Relaxed crystal structures

Te6O11Cl2 (Cmcm), relaxed in r2SCAN+rVV10:
{"group": "Cmcm", "cell": {"a": 11.728, "b": 6.833, "c": 15.198}, "sites": [["Te", "8f", 0, 0.0804, 0.139], ["Te", "16h", 0.1573, 0.3679, 0.5882], ["Cl", "8g", 0.1649, 0.3039, 0.25], ["O", "4c", 0, 0.9371, 0.25], ["O", "8f", 0, 0.4214, 0.6152], ["O", "16h", 0.1203, 0.0765, 0.5936], ["O", "16h", 0.1517, 0.3351, 0.0366]]}

B2TeO6 (R-3), relaxed in r2SCAN+rVV10:
{"group": "R-3", "cell": {"a": 4.719, "c": 15.412}, "sites": [["Te", "3b", 0, 0, 0.5], ["B", "6c", 0, 0, 0.2376], ["O", "18f", 0.2696, -0.0393, 0.2389]]}

B2TeO6 (P-3), relaxed in r2SCAN+rVV10:
{"group": "P-3", "cell": {"a": 4.718, "c": 4.889}, "sites": [["Te", "1a", 0, 0, 0], ["B", "2d", "2/3", "1/3", 0.2237], ["O", "6g", -0.0625, 0.2962, 0.2266]]}

P2TeO7 (P21), relaxed in r2SCAN+rVV10:
{"group": "P2_1", "cell": {"a": 4.884, "b": 8.151, "c": 7.434, "beta": 114.9}, "sites": [["Te", "2a", 0.2461, 0.25, 0.225], ["P", "2a", 0.8749, 0.4782, 0.4318], ["P", "2a", 0.4207, 0.5904, 0.0633], ["O", "2a", 0.3858, 0.0909, 0.0502], ["O", "2a", 0.8101, 0.2276, -0.0111], ["O", "2a", 0.2731, 0.418, 0.0415], ["O", "2a", 0.6368, 0.6154, 0.2917], ["O", "2a", 0.6797, 0.3262, 0.4142], ["O", "2a", 0.0924, 0.4467, 0.3334], ["O", "2a", -0.021, 0.0476, 0.3665]]}

P2TeO7 (P-1), relaxed in r2SCAN+rVV10:
{"group": "P-1", "cell": {"a": 5.107, "b": 5.645, "c": 9.64, "alpha": 64.93, "beta": 85.7, "gamma": 84.04}, "sites": [["Te", "2i", 0.766, 0.8743, 0.7748], ["P", "2i", 0.2024, 0.2237, 0.8238], ["P", "2i", 0.3101, 0.72, 0.585], ["O", "2i", 0.9273, 0.1206, 0.8387], ["O", "2i", 0.5877, 0.7128, 0.6309], ["O", "2i", 0.4133, -0.0026, 0.8452], ["O", "2i", 0.1183, 0.8858, 0.6411], ["O", "2i", 0.78, 0.6357, 0.0778], ["O", "2i", 0.6999, 0.2003, 0.5893], ["O", "2i", 0.2197, 0.431, 0.6472]]}

Si2TeO7 (P-1), relaxed in r2SCAN+rVV10:
{"group": "P-1", "cell": {"a": 4.983, "b": 4.82, "c": 6.914, "alpha": 61.94, "beta": 65.55, "gamma": 64.85}, "sites": [["Si", "2i", 0.0503, 0.5082, 0.7545], ["Te", "1f", 0.5, 0, 0.5], ["O", "1c", 0, 0.5, 0], ["O", "2i", 0.2284, 0.1368, 0.7508], ["O", "2i", 0.2495, 0.7537, 0.5557], ["O", "2i", 0.2807, 0.3724, 0.2958]]}

P2TeO7 (P-1), relaxed in rev-vdW-DF2:
{"group": "P-1", "cell": {"a": 5.131, "b": 5.809, "c": 9.677, "alpha": 64, "beta": 85.93, "gamma": 82.02}, "sites": [["Te", "2i", 0.7707, 0.88, 0.7773], ["P", "2i", 0.1925, 0.2278, 0.8256], ["P", "2i", 0.3186, 0.7182, 0.5934], ["O", "2i", 0.9184, 0.1357, 0.833], ["O", "2i", 0.5932, 0.6829, 0.6544], ["O", "2i", 0.4096, 0.0009, 0.8504], ["O", "2i", 0.125, 0.8956, 0.6412], ["O", "2i", 0.8021, 0.6421, 0.0705], ["O", "2i", 0.672, 0.1959, 0.5835], ["O", "2i", 0.2119, 0.4437, 0.6496]]}

P2TeO7 (P21/c), relaxed in r2SCAN+rVV10:
{"group": "P2_1/n", "cell": {"a": 5.109, "b": 17.634, "c": 5.762, "beta": 95.29}, "sites": [["Te", "4e", 0.2258, 0.1361, 0.0775], ["P", "4e", 0.7791, 0.1586, 0.4484], ["P", "4e", 0.6891, 0.0432, 0.7828], ["O", "4e", 0.058, 0.165, 0.3663], ["O", "4e", 0.4104, 0.0665, 0.8158], ["O", "4e", 0.5809, 0.165, 0.2313], ["O", "4e", 0.8836, 0.0707, 0.9771], ["O", "4e", 0.7365, 0.2114, 0.6406], ["O", "4e", 0.2937, 0.0432, 0.2611], ["O", "4e", 0.7674, 0.0725, 0.5381]]}

P2TeO7 (P21/c), relaxed in r2SCAN+rVV10:
{"group": "P2_1/c", "cell": {"a": 4.821, "b": 7.838, "c": 15.374, "beta": 111.42}, "sites": [["Te", "4e", 0.2415, 0.9793, 0.8637], ["P", "4e", 0.8551, 0.23, 0.9485], ["P", "4e", 0.4126, 0.3144, 0.7709], ["O", "4e", 0.4009, 0.8051, 0.7899], ["O", "4e", 0.8226, 0.9527, 0.7569], ["O", "4e", 0.2761, 0.1342, 0.7675], ["O", "4e", 0.616, 0.356, 0.8749], ["O", "4e", 0.6809, 0.057, 0.9375], ["O", "4e", 0.0967, 0.2031, 0.9054], ["O", "4e", -0.0466, 0.2992, 0.0435]]}
